Relaxed crystal structures

TlAlI4 (I-4), relaxed in r2SCAN+rVV10:
{"group": "I-4", "cell": {"a": 8.699, "c": 6.506}, "sites": [["Tl", "2a", 0, 0, 0], ["Al", "2c", 0, 0.5, 0.25], ["I", "8g", 0.1946, 0.3658, 0.0198]]}

CsLuI4 (I-4), relaxed in r2SCAN+rVV10:
{"group": "I-4", "cell": {"a": 10.081, "c": 5.491}, "sites": [["Cs", "2a", 0, 0, 0], ["Lu", "2c", 0, 0.5, 0.25], ["I", "8g", 0.2197, 0.4019, -0.009]]}

BaMgI4 (I-42m), relaxed in r2SCAN+rVV10:
{"group": "I-42m", "cell": {"a": 7.743, "c": 8.727}, "sites": [["Mg", "2a", 0, 0, 0], ["Ba", "2b", 0, 0, 0.5], ["I", "8i", 0.2034, 0.2034, 0.1785]]}
